Relaxed point defects in SiMg4In4Te12 (P3)

Each is one defect in a periodic cell, named by the atoms that it adds and removes. Nearby atoms may have rearranged, and its site needn't be the most stable one. Unless it was free, the lattice is the bulk crystal's, which may come from another functional.

One interstitial Ag atom (AgIn12Mg12Si3Te36), relaxed in r2SCAN+rVV10 with the lattice free:
64
Lattice="-11.3278 6.5624 -0.0555 -22.6567 -0.0021 -0.0953 -3.7168 6.5465 14.2463" pbc="T T T"
Te -16.343 2.106 1.569
Te -27.548 4.528 1.631
Te -16.62 6.514 1.639
Te -24.092 6.616 1.65
Te -23.83 1.991 1.721
Te -20.048 4.571 1.696
Te -12.416 4.555 1.746
Te -31.672 6.61 1.657
Te -8.708 1.992 1.753
Si -26.482 6.668 2.709
Mg -22.671 4.402 2.833
Mg -15.105 4.369 2.802
In -3.852 2.122 2.896
In -18.877 2.231 2.888
Mg -7.524 4.386 2.864
Si -18.89 6.557 2.886
Si -11.315 6.576 2.944
In -11.314 2.183 2.952
Ag -25.189 4.425 4.958
Te -26.508 6.779 5.203
Te -18.837 6.555 5.364
Te -11.284 6.557 5.427
Te -22.519 4.373 5.538
Te -15.078 4.375 5.471
Te -7.489 4.366 5.537
Te -30.166 8.757 5.537
Te -15.116 8.629 5.569
Te -22.618 8.735 5.603
Mg -28.972 6.485 6.931
Mg -17.487 4.349 6.995
Mg -9.915 4.342 7.034
Mg -13.85 6.416 7.003
Mg -21.358 6.547 7.041
Mg -32.66 8.766 6.983
Mg -17.618 8.839 7.005
Mg -25.161 8.899 6.964
Mg -24.859 4.31 7.678
Te -27.653 8.682 8.413
Te -20.049 4.385 8.481
Te -12.465 4.383 8.521
Te -4.915 4.392 8.549
Te -16.355 6.59 8.467
Te -8.772 6.552 8.54
Te -20.073 8.723 8.507
Te -23.841 6.716 8.562
Te -12.464 8.519 8.611
In -27.633 8.723 11.128
In -31.398 10.945 11.141
In -16.329 6.568 11.181
In -20.083 8.737 11.221
In -23.861 10.947 11.176
In -16.301 10.952 11.216
In -23.863 6.588 11.278
In -8.774 6.567 11.251
In -12.521 8.713 11.328
Te -26.405 6.569 12.52
Te -18.827 6.558 12.535
Te -30.154 8.747 12.473
Te -33.922 10.935 12.493
Te -26.406 10.934 12.46
Te -18.827 10.946 12.528
Te -11.269 6.526 12.606
Te -15.081 8.743 12.556
Te -22.603 8.788 12.561
